Relaxed structures from a DFT study of the L12 Al3Sc(111) / 8.1 S atoms per nm² / L12 Al3Sc(111) junction

They can include metastable forms and reference structures, such as a clean host or a free molecule. Learned potentials proposed many of the starting structures, and made any amorphous part.

The stack (Al96S7Sc32), relaxed in r2SCAN under constraints:
135
Lattice="10.0101 0 0 -5.005 8.669 0 0 0 38" pbc="T T F"
Al 1.668 0 6.5
Sc 6.673 0 6.5
Al -0.834 1.445 6.5
Al 4.171 1.445 6.5
Sc 1.668 2.89 6.5
Al 6.673 2.89 6.5
Al -0.834 4.335 6.5
Al 4.171 4.335 6.5
Sc -3.337 5.779 6.5
Al 1.668 5.779 6.5
Al -0.834 7.224 6.5
Al 4.171 7.224 6.5
Sc 3.337 0 8.859
Al 8.342 0 8.859
Al 0.834 1.445 8.859
Al 5.839 1.445 8.859
Sc -1.668 2.89 8.859
Al 3.337 2.89 8.859
Al 0.834 4.335 8.859
Al 5.839 4.335 8.859
Al -1.668 5.779 8.859
Sc 3.337 5.779 8.859
Al -4.171 7.224 8.859
Al 0.834 7.224 8.859
Al 5.005 0.003 11.231
Al 2.507 1.437 11.24
Al 7.511 1.453 11.229
Al -0.003 2.889 11.224
Sc 5.005 2.894 11.243
Al -2.493 4.328 11.231
Al 2.506 4.334 11.235
Sc 0.01 5.786 11.233
Al 4.993 5.777 11.242
Al -2.504 7.224 11.225
Al 2.507 7.219 11.235
Sc 5 8.661 11.241
Al 1.671 0.016 13.589
Sc 6.696 0.007 13.595
Al -0.819 1.46 13.603
Al 4.199 1.471 13.62
Sc 1.672 2.902 13.604
Al 6.678 2.891 13.581
Al 4.173 4.338 13.64
Al -0.841 4.352 13.572
Al 1.672 5.787 13.635
Sc 6.659 5.782 13.598
Al -0.821 7.223 13.593
Al 4.171 7.218 13.671
Al 0.781 4.351 15.938
Al -1.675 5.782 15.865
Al 0.789 7.207 15.929
Al 8.403 0.049 15.995
Al 0.814 1.404 15.961
Al 5.871 1.455 15.992
Al 3.38 2.826 15.959
Sc -1.664 2.955 16.001
Al 5.808 4.271 16.002
Al -4.178 7.274 15.995
Sc -1.663 8.644 15.981
Sc 3.287 5.744 16.122
S 5.23 5.789 17.946
Al 4.383 1.634 18.195
S 1.928 4.572 18.166
Sc -0.362 5.791 18.437
S 3.32 8.491 18.359
S -1.423 3.297 18.54
S -1.726 8.27 18.529
Al 6.536 0.811 19.471
Sc 6.221 3.902 19.458
Sc 3.279 6.188 19.633
Al -0.711 1.509 19.754
Al 1.814 0.727 19.912
Al 3.116 3.181 19.874
S 1 7.308 20.169
S -2.059 5.783 20.412
Al 7.441 1.663 21.939
Al -2.564 7.54 22.041
Al 4.97 3.149 22.066
Al 2.469 4.53 22.146
Al 4.998 5.936 22.077
Sc -0.064 5.992 22.129
Sc -0.013 0.21 22.197
Al 4.913 0.314 22.235
Al 2.545 1.748 22.226
Al -0.042 3.08 22.159
Al 7.428 4.401 22.243
Al 2.561 7.371 22.228
Al 4.135 4.53 24.419
Al 1.638 0.229 24.54
Sc 6.663 0.184 24.489
Al -0.893 1.672 24.496
Al 4.146 1.684 24.515
Al 6.569 3.086 24.511
Al -0.887 4.558 24.51
Sc -3.357 6.034 24.506
Al 1.616 5.969 24.507
Al 4.157 7.426 24.547
Al -0.867 7.456 24.499
Sc 1.584 3.102 24.573
Sc 3.286 0.192 26.888
Al 8.292 0.2 26.89
Al 0.78 1.635 26.894
Al 5.79 1.646 26.88
Sc -1.716 3.092 26.867
Al 3.297 3.087 26.894
Al 0.783 4.546 26.906
Al 5.787 4.532 26.873
Al -1.71 5.981 26.889
Sc 3.288 5.975 26.866
Al -4.221 7.42 26.895
Al 0.784 7.427 26.884
Sc -0.048 0.203 29.259
Al 4.957 0.203 29.259
Al 2.454 1.648 29.259
Al 7.459 1.648 29.259
Al -0.048 3.093 29.259
Sc 4.957 3.093 29.259
Al -2.551 4.538 29.259
Al 2.454 4.538 29.259
Sc -0.048 5.983 29.259
Al 4.957 5.983 29.259
Al -2.551 7.428 29.259
Al 2.454 7.428 29.259
Al 1.62 0.203 31.618
Sc 6.625 0.203 31.618
Al -0.883 1.648 31.618
Al 4.122 1.648 31.618
Sc 1.62 3.093 31.618
Al 6.625 3.093 31.618
Al -0.883 4.538 31.618
Al 4.122 4.538 31.618
Sc -3.385 5.983 31.618
Al 1.62 5.983 31.618
Al -0.883 7.428 31.618
Al 4.122 7.428 31.618

One of the parted halves (Al45S4Sc15), relaxed in r2SCAN with the first 24 atoms held:
64
Lattice="10.0101 0 0 -5.005 8.669 0 0 0 38" pbc="T T F"
Al 1.668 0 6.5
Sc 6.673 0 6.5
Al -0.834 1.445 6.5
Al 4.171 1.445 6.5
Sc 1.668 2.89 6.5
Al 6.673 2.89 6.5
Al -0.834 4.335 6.5
Al 4.171 4.335 6.5
Sc -3.337 5.779 6.5
Al 1.668 5.779 6.5
Al -0.834 7.224 6.5
Al 4.171 7.224 6.5
Sc 3.337 0 8.859
Al 8.342 0 8.859
Al 0.834 1.445 8.859
Al 5.839 1.445 8.859
Sc -1.668 2.89 8.859
Al 3.337 2.89 8.859
Al 0.834 4.335 8.859
Al 5.839 4.335 8.859
Al -1.668 5.779 8.859
Sc 3.337 5.779 8.859
Al -4.171 7.224 8.859
Al 0.834 7.224 8.859
Al 4.982 0.009 11.235
Al 2.49 1.448 11.218
Al 7.501 1.453 11.218
Al -0.009 2.888 11.219
Al -2.507 4.341 11.213
Al 2.5 4.349 11.249
Sc 0.016 5.79 11.242
Al 4.985 5.782 11.24
Al -2.499 7.225 11.215
Al 2.495 7.241 11.218
Sc 4.979 2.901 11.257
Sc 4.996 8.658 11.255
Al 6.671 2.907 13.523
Al -0.855 4.347 13.542
Sc 6.666 0.058 13.594
Al 9.183 1.404 13.608
Al 4.141 1.458 13.628
Sc 1.611 2.883 13.6
Sc -3.33 5.766 13.565
Al 1.685 5.799 13.647
Al -0.803 7.214 13.628
Al -3.311 8.657 13.552
Al 4.157 4.315 13.724
Al 4.187 7.216 13.674
Sc 8.315 2.878 15.86
Al -1.663 5.738 15.906
Al 0.85 1.38 16.012
Al 5.724 1.597 16.027
Al 3.237 2.874 16.022
Al 0.708 4.472 16.004
Al 0.816 7.237 16.014
Al -4.157 7.278 15.994
Sc -1.688 8.663 15.968
Al 3.263 8.652 15.968
Al 5.865 4.296 16.086
Sc 3.308 5.794 16.103
S 9.175 1.346 17.607
S 5.114 0.039 17.661
S 2.228 4.141 17.683
S 5.245 5.853 17.685

One of the parted halves (Al45S3Sc15), relaxed in r2SCAN with the first 24 atoms held:
63
Lattice="10.0101 0 0 -5.005 8.669 0 0 0 38" pbc="T T F"
Al -0.379 1.011 27.184
Al 4.626 1.011 27.184
Sc 2.123 2.456 27.184
Al 7.129 2.456 27.184
Al -0.379 3.901 27.184
Al 4.626 3.901 27.184
Sc -2.882 5.345 27.184
Al 2.123 5.345 27.184
Al -0.379 6.79 27.184
Al 4.626 6.79 27.184
Al -2.882 8.235 27.184
Sc 2.123 8.235 27.184
Al 1.289 1.011 29.544
Al 6.294 1.011 29.544
Sc -1.213 2.456 29.544
Al 3.792 2.456 29.544
Al 1.289 3.901 29.544
Al 6.294 3.901 29.544
Al -1.213 5.345 29.544
Sc 3.792 5.345 29.544
Al -3.716 6.79 29.544
Al 1.289 6.79 29.544
Sc -1.213 8.235 29.544
Al 3.792 8.235 29.544
S 8.003 1.075 18.359
S 2.997 3.965 18.359
S -2.007 6.854 18.359
Al -0.323 0.905 19.945
Al 7.014 2.45 19.943
Al 4.681 3.795 19.944
Al 2.009 5.339 19.944
Al -0.323 6.684 19.945
Al -2.997 8.229 19.943
Sc 2.105 2.418 20.063
Sc -2.901 5.308 20.063
Sc 2.104 8.197 20.063
Al 4.603 0.969 20.168
Al -0.402 3.857 20.168
Al 4.602 6.747 20.168
Al 6.276 1.012 22.399
Al 3.802 2.439 22.402
Al 1.271 3.902 22.399
Al -1.202 5.329 22.402
Al -3.735 6.792 22.399
Al 3.802 8.219 22.402
Al 1.297 1.022 22.487
Sc -1.231 2.426 22.467
Al 6.302 3.912 22.487
Sc 3.774 5.316 22.467
Al 1.297 6.802 22.487
Sc -1.231 8.205 22.467
Al 2.959 1.005 24.821
Al 7.954 0.994 24.814
Al 0.447 2.453 24.821
Sc 5.457 2.451 24.794
Al -2.045 3.894 24.821
Al 2.948 3.884 24.814
Sc 0.452 5.34 24.794
Al 5.452 5.343 24.821
Al -2.057 6.774 24.814
Al 2.96 6.784 24.821
Sc -4.553 8.23 24.794
Al 0.447 8.233 24.821

One of the parted halves (Al45S3Sc15), relaxed in r2SCAN with the first 24 atoms held:
63
Lattice="10.0101 0 0 -5.005 8.669 0 0 0 38" pbc="T T F"
Al 1.668 0 6.5
Sc 6.673 0 6.5
Al -0.834 1.445 6.5
Al 4.171 1.445 6.5
Sc 1.668 2.89 6.5
Al 6.673 2.89 6.5
Al -0.834 4.335 6.5
Al 4.171 4.335 6.5
Sc -3.337 5.779 6.5
Al 1.668 5.779 6.5
Al -0.834 7.224 6.5
Al 4.171 7.224 6.5
Sc 3.337 0 8.859
Al 8.342 0 8.859
Al 0.834 1.445 8.859
Al 5.839 1.445 8.859
Sc -1.668 2.89 8.859
Al 3.337 2.89 8.859
Al 0.834 4.335 8.859
Al 5.839 4.335 8.859
Al -1.668 5.779 8.859
Sc 3.337 5.779 8.859
Al -4.171 7.224 8.859
Al 0.834 7.224 8.859
Al 5.005 0.008 11.234
Al 2.495 1.456 11.223
Al 7.512 1.459 11.225
Al 0.003 2.893 11.226
Sc 4.992 2.896 11.232
Al -2.502 4.339 11.215
Al 2.51 4.353 11.243
Al 5.007 5.779 11.222
Al -2.487 7.244 11.237
Al 2.509 7.232 11.225
Sc 0.01 0.001 11.259
Sc 0.009 5.792 11.25
Al -0.842 4.326 13.53
Sc 6.705 0.048 13.585
Al -0.806 1.415 13.625
Al 4.159 1.446 13.597
Sc 1.642 2.908 13.619
Al 6.651 2.913 13.573
Sc -3.307 5.778 13.568
Al 4.179 7.197 13.572
Al 4.18 4.303 13.653
Al 1.669 5.808 13.654
Al -0.795 7.207 13.663
Al -3.345 8.644 13.653
Sc -1.653 2.891 15.894
Al 5.881 4.318 15.922
Sc 3.35 0.005 15.987
Al 0.897 1.486 15.976
Al 5.767 1.558 15.969
Al 0.772 4.47 16.049
Sc 3.358 5.775 16.004
Al 5.806 7.218 16.027
Al 0.892 7.293 15.976
Al 3.395 2.858 16.096
Al -1.591 5.739 16.129
Al 3.36 8.595 16.08
S -0.72 1.379 17.633
S 2.411 4.226 17.687
S -2.578 7.145 17.69

One of the parted halves (Al45S4Sc15), relaxed in r2SCAN with the first 24 atoms held:
64
Lattice="10.0101 0 0 -5.005 8.669 0 0 0 38" pbc="T T F"
Al -0.379 1.011 27.184
Al 4.626 1.011 27.184
Sc 2.123 2.456 27.184
Al 7.129 2.456 27.184
Al -0.379 3.901 27.184
Al 4.626 3.901 27.184
Sc -2.882 5.345 27.184
Al 2.123 5.345 27.184
Al -0.379 6.79 27.184
Al 4.626 6.79 27.184
Al -2.882 8.235 27.184
Sc 2.123 8.235 27.184
Al 1.289 1.011 29.544
Al 6.294 1.011 29.544
Sc -1.213 2.456 29.544
Al 3.792 2.456 29.544
Al 1.289 3.901 29.544
Al 6.294 3.901 29.544
Al -1.213 5.345 29.544
Sc 3.792 5.345 29.544
Al -3.716 6.79 29.544
Al 1.289 6.79 29.544
Sc -1.213 8.235 29.544
Al 3.792 8.235 29.544
S 0.978 0.991 18.34
S -1.851 6.782 18.311
S 6.168 1.081 18.41
S 3.094 4.056 18.354
Al -2.914 8.2 19.779
Al 2.082 5.402 19.941
Sc 2.115 2.454 19.969
Al 7.131 2.516 19.96
Al 4.676 3.928 20.034
Sc -2.883 5.345 20.048
Al -0.283 6.655 19.998
Al -0.442 0.896 20.11
Al 4.592 0.995 20.09
Al -0.4 3.92 20.182
Al 4.587 6.787 20.165
Sc 2.095 8.229 20.164
Al 1.287 0.997 22.397
Al 6.259 1.039 22.428
Sc -1.236 2.409 22.439
Al 3.791 2.491 22.391
Al 1.281 3.906 22.403
Al -1.215 5.331 22.411
Al -3.735 6.801 22.408
Sc -1.221 8.227 22.373
Al 6.294 3.917 22.476
Sc 3.771 5.348 22.497
Al 1.284 6.791 22.52
Al 3.787 8.193 22.503
Al 2.965 1.002 24.803
Al 7.958 1.002 24.823
Al 0.461 2.449 24.799
Sc 5.452 2.455 24.792
Al -2.052 3.899 24.811
Al 2.949 3.885 24.81
Sc 0.448 5.335 24.808
Al 5.471 5.349 24.82
Al -2.051 6.781 24.804
Al 2.953 6.795 24.832
Sc -4.534 8.238 24.8
Al 0.446 8.234 24.807

One of the parted halves (Al45S5Sc15), relaxed in r2SCAN with the first 24 atoms held:
65
Lattice="10.0101 0 0 -5.005 8.669 0 0 0 38" pbc="T T F"
Al 1.668 0 6.5
Sc 6.673 0 6.5
Al -0.834 1.445 6.5
Al 4.171 1.445 6.5
Sc 1.668 2.89 6.5
Al 6.673 2.89 6.5
Al -0.834 4.335 6.5
Al 4.171 4.335 6.5
Sc -3.337 5.779 6.5
Al 1.668 5.779 6.5
Al -0.834 7.224 6.5
Al 4.171 7.224 6.5
Sc 3.337 0 8.859
Al 8.342 0 8.859
Al 0.834 1.445 8.859
Al 5.839 1.445 8.859
Sc -1.668 2.89 8.859
Al 3.337 2.89 8.859
Al 0.834 4.335 8.859
Al 5.839 4.335 8.859
Al -1.668 5.779 8.859
Sc 3.337 5.779 8.859
Al -4.171 7.224 8.859
Al 0.834 7.224 8.859
Al 4.976 0.009 11.231
Al 2.488 1.449 11.224
Al 7.502 1.449 11.218
Al -0.013 2.886 11.238
Al -2.501 4.333 11.216
Al 4.975 5.781 11.229
Al -2.501 7.226 11.207
Al 2.496 7.229 11.22
Sc 4.996 8.656 11.249
Sc 4.985 2.903 11.253
Al 2.493 4.344 11.25
Sc 0.008 5.784 11.265
Al 6.695 2.898 13.515
Sc 6.67 5.756 13.55
Al -3.31 8.655 13.54
Sc 6.668 0.049 13.577
Al 9.174 1.402 13.611
Al 4.152 1.461 13.617
Sc 1.591 2.89 13.649
Al -0.847 4.36 13.592
Al 1.681 5.801 13.645
Al -0.79 7.228 13.626
Al 4.132 4.322 13.697
Al 4.189 7.221 13.669
Al -1.805 5.84 15.848
Sc 8.328 2.892 15.928
Al 3.254 8.637 15.933
Sc 3.319 0.013 15.955
Al 0.835 1.358 16.007
Al 5.756 1.56 16.008
Al 3.288 2.86 15.984
Al 5.799 4.27 15.967
Al 0.857 7.239 16.003
Al -4.161 7.277 15.978
Sc 3.32 5.779 16.109
Al 0.799 4.432 16.191
S 5.095 0.019 17.65
S 9.181 1.206 17.607
S -1.019 4.691 17.596
S 5.311 5.804 17.639
S 2.439 4.036 17.739

One of the parted halves (Al45S2Sc15), relaxed in r2SCAN with the first 24 atoms held:
62
Lattice="10.0101 0 0 -5.005 8.669 0 0 0 38" pbc="T T F"
Al -0.379 1.011 27.184
Al 4.626 1.011 27.184
Sc 2.123 2.456 27.184
Al 7.129 2.456 27.184
Al -0.379 3.901 27.184
Al 4.626 3.901 27.184
Sc -2.882 5.345 27.184
Al 2.123 5.345 27.184
Al -0.379 6.79 27.184
Al 4.626 6.79 27.184
Al -2.882 8.235 27.184
Sc 2.123 8.235 27.184
Al 1.289 1.011 29.544
Al 6.294 1.011 29.544
Sc -1.213 2.456 29.544
Al 3.792 2.456 29.544
Al 1.289 3.901 29.544
Al 6.294 3.901 29.544
Al -1.213 5.345 29.544
Sc 3.792 5.345 29.544
Al -3.716 6.79 29.544
Al 1.289 6.79 29.544
Sc -1.213 8.235 29.544
Al 3.792 8.235 29.544
S 3.037 3.963 18.348
S -2.028 6.886 18.348
Al 2.033 5.374 19.909
Al -0.305 6.723 19.912
Al -0.396 0.936 19.98
Sc 2.113 2.426 20.044
Al 7.077 2.402 19.976
Al 4.699 3.821 19.961
Sc -2.898 5.32 20.045
Al -2.984 8.258 19.957
Al 4.669 0.971 20.122
Al -0.411 3.843 20.087
Al 4.572 6.806 20.124
Sc 2.112 8.21 20.183
Al 1.283 1.013 22.446
Al 6.274 1.022 22.447
Al 3.809 2.451 22.387
Al 1.267 3.91 22.375
Al 6.301 3.896 22.446
Al -1.195 5.33 22.377
Al -3.728 6.803 22.385
Sc -1.23 2.427 22.488
Sc 3.772 5.334 22.46
Al 1.291 6.794 22.493
Sc -1.215 8.214 22.459
Al 3.811 8.222 22.45
Al 2.96 1.006 24.819
Al 7.958 1.001 24.828
Al 0.455 2.452 24.818
Sc 5.451 2.46 24.798
Al -2.05 3.9 24.817
Al 2.948 3.886 24.807
Sc 0.45 5.337 24.787
Al 5.454 5.345 24.818
Al -2.054 6.776 24.808
Al 2.959 6.786 24.825
Sc -4.541 8.229 24.798
Al 0.449 8.233 24.824

One of the parted halves (Al45S4Sc15), relaxed in r2SCAN with the first 24 atoms held:
64
Lattice="10.0101 0 0 -5.005 8.669 0 0 0 38" pbc="T T F"
Al 1.668 0 6.5
Sc 6.673 0 6.5
Al -0.834 1.445 6.5
Al 4.171 1.445 6.5
Sc 1.668 2.89 6.5
Al 6.673 2.89 6.5
Al -0.834 4.335 6.5
Al 4.171 4.335 6.5
Sc -3.337 5.779 6.5
Al 1.668 5.779 6.5
Al -0.834 7.224 6.5
Al 4.171 7.224 6.5
Sc 3.337 0 8.859
Al 8.342 0 8.859
Al 0.834 1.445 8.859
Al 5.839 1.445 8.859
Sc -1.668 2.89 8.859
Al 3.337 2.89 8.859
Al 0.834 4.335 8.859
Al 5.839 4.335 8.859
Al -1.668 5.779 8.859
Sc 3.337 5.779 8.859
Al -4.171 7.224 8.859
Al 0.834 7.224 8.859
Al 2.5 1.43 11.25
Al 7.504 1.44 11.213
Al -0.009 2.892 11.22
Al 2.49 4.332 11.219
Al 7.502 4.327 11.219
Al 4.982 5.77 11.235
Al -2.509 7.208 11.219
Al 2.506 7.225 11.216
Sc -4.989 8.659 11.242
Al -0.019 8.667 11.24
Sc 4.98 2.879 11.258
Sc -0.009 5.791 11.255
Al 9.156 1.434 13.542
Al 6.671 2.874 13.524
Sc 6.681 0.015 13.567
Sc 1.612 2.898 13.601
Al 4.142 4.323 13.629
Al -0.826 4.377 13.609
Sc 6.667 5.723 13.594
Al 1.695 5.794 13.552
Al 4.204 7.236 13.629
Al -3.32 8.651 13.647
Al 4.158 1.466 13.725
Al -0.817 7.234 13.673
Al 8.349 0.044 15.905
Sc 8.317 2.903 15.862
Al 0.709 1.309 16.004
Al 3.237 2.906 16.022
Al 5.723 4.184 16.029
Al 0.85 4.402 16.013
Al -1.742 5.797 15.968
Sc 3.318 5.786 15.969
Al 0.847 7.171 15.995
Al 5.822 7.212 16.015
Al 5.866 1.484 16.09
Sc -1.696 8.655 16.103
S -0.834 4.436 17.61
S 2.228 1.639 17.684
S 5.114 5.741 17.664
S 0.24 8.595 17.688

One of the parted halves (Al45S3Sc15), relaxed in r2SCAN with the first 24 atoms held:
63
Lattice="10.0101 0 0 -5.005 8.669 0 0 0 38" pbc="T T F"
Al -0.379 1.011 27.184
Al 4.626 1.011 27.184
Sc 2.123 2.456 27.184
Al 7.129 2.456 27.184
Al -0.379 3.901 27.184
Al 4.626 3.901 27.184
Sc -2.882 5.345 27.184
Al 2.123 5.345 27.184
Al -0.379 6.79 27.184
Al 4.626 6.79 27.184
Al -2.882 8.235 27.184
Sc 2.123 8.235 27.184
Al 1.289 1.011 29.544
Al 6.294 1.011 29.544
Sc -1.213 2.456 29.544
Al 3.792 2.456 29.544
Al 1.289 3.901 29.544
Al 6.294 3.901 29.544
Al -1.213 5.345 29.544
Sc 3.792 5.345 29.544
Al -3.716 6.79 29.544
Al 1.289 6.79 29.544
Sc -1.213 8.235 29.544
Al 3.792 8.235 29.544
S 8.003 1.075 18.36
S 2.996 3.965 18.359
S -2.008 6.854 18.359
Al -0.323 0.905 19.945
Al 7.012 2.449 19.943
Al 4.68 3.795 19.943
Al 2.008 5.339 19.944
Al -0.324 6.684 19.945
Al -2.997 8.229 19.944
Sc 2.104 2.417 20.063
Sc -2.902 5.307 20.063
Sc 2.103 8.197 20.064
Al 4.602 0.968 20.169
Al -0.403 3.857 20.168
Al 4.602 6.747 20.168
Al 6.275 1.012 22.399
Al 3.802 2.44 22.402
Al 1.27 3.902 22.399
Al -1.203 5.329 22.402
Al -3.735 6.792 22.399
Al 3.802 8.219 22.402
Al 1.296 1.022 22.487
Sc -1.232 2.426 22.467
Al 6.301 3.912 22.487
Sc 3.774 5.316 22.467
Al 1.296 6.802 22.487
Sc -1.231 8.205 22.467
Al 2.959 1.005 24.821
Al 7.953 0.994 24.814
Al 0.447 2.453 24.821
Sc 5.457 2.451 24.794
Al -2.046 3.894 24.821
Al 2.948 3.884 24.814
Sc 0.452 5.34 24.794
Al 5.452 5.343 24.821
Al -2.057 6.774 24.814
Al 2.96 6.784 24.821
Sc -4.553 8.23 24.795
Al 0.447 8.233 24.821

One of the parted halves (Al45S3Sc15), relaxed in r2SCAN with the first 24 atoms held:
63
Lattice="10.0101 0 0 -5.005 8.669 0 0 0 38" pbc="T T F"
Al 1.668 0 6.5
Sc 6.673 0 6.5
Al -0.834 1.445 6.5
Al 4.171 1.445 6.5
Sc 1.668 2.89 6.5
Al 6.673 2.89 6.5
Al -0.834 4.335 6.5
Al 4.171 4.335 6.5
Sc -3.337 5.779 6.5
Al 1.668 5.779 6.5
Al -0.834 7.224 6.5
Al 4.171 7.224 6.5
Sc 3.337 0 8.859
Al 8.342 0 8.859
Al 0.834 1.445 8.859
Al 5.839 1.445 8.859
Sc -1.668 2.89 8.859
Al 3.337 2.89 8.859
Al 0.834 4.335 8.859
Al 5.839 4.335 8.859
Al -1.668 5.779 8.859
Sc 3.337 5.779 8.859
Al -4.171 7.224 8.859
Al 0.834 7.224 8.859
Al 4.987 0 11.227
Sc 10.003 0 11.247
Al 2.497 1.45 11.222
Al 7.502 1.44 11.222
Al -0.018 2.89 11.227
Sc 4.998 2.89 11.247
Al 2.497 4.329 11.222
Al 7.502 4.34 11.222
Sc -0.007 5.779 11.247
Al 4.987 5.779 11.227
Al -2.508 7.219 11.222
Al 2.497 7.229 11.222
Al 1.679 0 13.556
Sc 6.639 0 13.575
Al 9.167 1.428 13.64
Al 4.162 1.462 13.641
Sc 1.634 2.89 13.575
Al 6.685 2.89 13.556
Al 4.162 4.317 13.64
Al -0.843 4.352 13.641
Al 1.679 5.78 13.556
Sc 6.639 5.78 13.575
Al -0.843 7.207 13.64
Al 4.162 7.242 13.64
Al 8.291 0.001 15.869
Al 3.286 2.889 15.869
Al -1.72 5.779 15.869
Sc 3.291 0 15.978
Sc 8.296 2.89 15.977
Sc 3.291 5.779 15.978
Al 0.766 1.347 16.09
Al 5.772 1.542 16.09
Al 5.772 4.237 16.089
Al 0.767 4.432 16.089
Al 0.766 7.126 16.089
Al 5.772 7.321 16.089
S 0.073 2.89 17.679
S 5.077 5.779 17.679
S 0.073 8.668 17.679

One of the parted halves (Al45S4Sc15), relaxed in r2SCAN with the first 24 atoms held:
64
Lattice="10.0101 0 0 -5.005 8.669 0 0 0 38" pbc="T T F"
Al -0.379 1.011 27.184
Al 4.626 1.011 27.184
Sc 2.123 2.456 27.184
Al 7.129 2.456 27.184
Al -0.379 3.901 27.184
Al 4.626 3.901 27.184
Sc -2.882 5.345 27.184
Al 2.123 5.345 27.184
Al -0.379 6.79 27.184
Al 4.626 6.79 27.184
Al -2.882 8.235 27.184
Sc 2.123 8.235 27.184
Al 1.289 1.011 29.544
Al 6.294 1.011 29.544
Sc -1.213 2.456 29.544
Al 3.792 2.456 29.544
Al 1.289 3.901 29.544
Al 6.294 3.901 29.544
Al -1.213 5.345 29.544
Sc 3.792 5.345 29.544
Al -3.716 6.79 29.544
Al 1.289 6.79 29.544
Sc -1.213 8.235 29.544
Al 3.792 8.235 29.544
S 1.429 6.511 18.341
S -2.146 6.952 18.311
S 8.035 1.203 18.356
S 3.92 2.375 18.412
Al -0.389 6.74 19.784
Al -0.305 0.998 19.944
Al 7.132 2.512 20.032
Al 4.678 3.928 19.964
Sc -2.876 5.339 20.047
Al -3.039 8.25 19.996
Sc 2.133 8.223 19.972
Al 4.632 0.971 20.094
Al 2.061 5.227 20.106
Sc 2.135 2.425 20.168
Al -0.359 3.864 20.166
Al 4.656 6.777 20.18
Al 6.325 1.028 22.388
Al 3.834 2.44 22.432
Al -1.194 5.333 22.412
Sc 3.762 5.304 22.44
Al -3.725 6.78 22.41
Al 1.28 6.78 22.399
Sc -1.218 8.225 22.373
Al 3.802 8.228 22.404
Al 1.296 1.008 22.523
Sc -1.2 2.438 22.497
Al 1.256 3.876 22.504
Al 6.309 3.906 22.474
Al 2.96 1.006 24.806
Al 7.955 0.995 24.81
Sc 5.464 2.447 24.794
Al 0.46 2.453 24.832
Al -2.051 3.911 24.821
Al 2.952 3.893 24.824
Al 5.459 5.339 24.813
Sc 0.45 5.362 24.8
Al -2.053 6.78 24.803
Al 2.95 6.793 24.799
Sc -4.555 8.221 24.807
Al 0.443 8.237 24.804

One of the parted halves (Al45S5Sc15), relaxed in r2SCAN with the first 24 atoms held:
65
Lattice="10.0101 0 0 -5.005 8.669 0 0 0 38" pbc="T T F"
Al 1.668 0 6.5
Sc 6.673 0 6.5
Al -0.834 1.445 6.5
Al 4.171 1.445 6.5
Sc 1.668 2.89 6.5
Al 6.673 2.89 6.5
Al -0.834 4.335 6.5
Al 4.171 4.335 6.5
Sc -3.337 5.779 6.5
Al 1.668 5.779 6.5
Al -0.834 7.224 6.5
Al 4.171 7.224 6.5
Sc 3.337 0 8.859
Al 8.342 0 8.859
Al 0.834 1.445 8.859
Al 5.839 1.445 8.859
Sc -1.668 2.89 8.859
Al 3.337 2.89 8.859
Al 0.834 4.335 8.859
Al 5.839 4.335 8.859
Al -1.668 5.779 8.859
Sc 3.337 5.779 8.859
Al -4.171 7.224 8.859
Al 0.834 7.224 8.859
Al 4.994 0.001 11.235
Al 2.513 1.436 11.228
Al 7.511 1.437 11.226
Al -0.015 2.892 11.226
Sc 5.013 2.873 11.241
Al 2.506 4.343 11.206
Al 7.501 4.332 11.234
Al 5.001 5.777 11.216
Al -2.506 7.234 11.241
Al 2.504 7.227 11.226
Sc 0.007 0.004 11.262
Sc -0.022 5.791 11.254
Sc 1.666 2.916 13.529
Al 4.143 4.311 13.544
Al 1.676 5.784 13.516
Al 1.683 0.006 13.638
Sc 6.676 0.008 13.619
Al -0.793 1.466 13.63
Al 6.671 2.893 13.614
Al -0.824 4.325 13.616
Sc 6.627 5.78 13.613
Al 4.172 7.248 13.591
Al 4.164 1.457 13.665
Al -0.858 7.245 13.684
Al 8.28 0.042 15.891
Al 3.32 2.928 15.888
Al 5.73 4.379 15.923
Al -1.623 5.767 15.887
Sc 3.316 5.797 15.869
Al 0.872 1.438 15.974
Sc 8.333 2.897 16.036
Al 0.802 7.11 15.96
Sc 3.331 0 16.129
Al 0.855 4.404 16.054
Al 5.808 1.46 16.212
Al 5.814 7.235 16.208
S 3.984 7.442 17.626
S 0.188 2.863 17.657
S 6.495 3.142 17.657
S -2.52 6.827 17.689
S 0.301 8.5 17.703

One of the parted halves (Al45S2Sc15), relaxed in r2SCAN with the first 24 atoms held:
62
Lattice="10.0101 0 0 -5.005 8.669 0 0 0 38" pbc="T T F"
Al -0.379 1.011 27.184
Al 4.626 1.011 27.184
Sc 2.123 2.456 27.184
Al 7.129 2.456 27.184
Al -0.379 3.901 27.184
Al 4.626 3.901 27.184
Sc -2.882 5.345 27.184
Al 2.123 5.345 27.184
Al -0.379 6.79 27.184
Al 4.626 6.79 27.184
Al -2.882 8.235 27.184
Sc 2.123 8.235 27.184
Al 1.289 1.011 29.544
Al 6.294 1.011 29.544
Sc -1.213 2.456 29.544
Al 3.792 2.456 29.544
Al 1.289 3.901 29.544
Al 6.294 3.901 29.544
Al -1.213 5.345 29.544
Sc 3.792 5.345 29.544
Al -3.716 6.79 29.544
Al 1.289 6.79 29.544
Sc -1.213 8.235 29.544
Al 3.792 8.235 29.544
S 8.041 1.073 18.347
S 2.975 3.997 18.346
Al 7.037 2.484 19.907
Al 4.699 3.833 19.909
Al -0.307 0.93 19.961
Sc 2.107 2.431 20.044
Al 2.02 5.368 19.957
Al -0.397 6.715 19.982
Al -2.934 8.182 19.977
Sc 2.113 8.205 20.044
Al 4.594 0.953 20.088
Al -0.433 3.916 20.124
Al 4.669 6.75 20.121
Sc -2.894 5.321 20.182
Al 1.295 1.007 22.446
Al 6.271 1.02 22.374
Al 3.809 2.44 22.377
Al 1.277 3.914 22.384
Al -1.194 5.332 22.45
Al -3.737 6.801 22.447
Al 1.283 6.792 22.446
Al 3.809 8.23 22.386
Sc -1.233 2.445 22.46
Al 6.296 3.904 22.493
Sc 3.79 5.324 22.459
Sc -1.231 8.207 22.488
Al 2.954 1.01 24.817
Al 7.953 0.997 24.807
Sc 5.455 2.447 24.787
Al 0.449 2.455 24.818
Al -2.046 3.896 24.824
Al 2.951 3.886 24.808
Sc 0.464 5.34 24.798
Al 5.454 5.343 24.824
Al -2.052 6.78 24.828
Al 2.96 6.785 24.819
Sc -4.56 8.239 24.798
Al 0.455 8.231 24.818
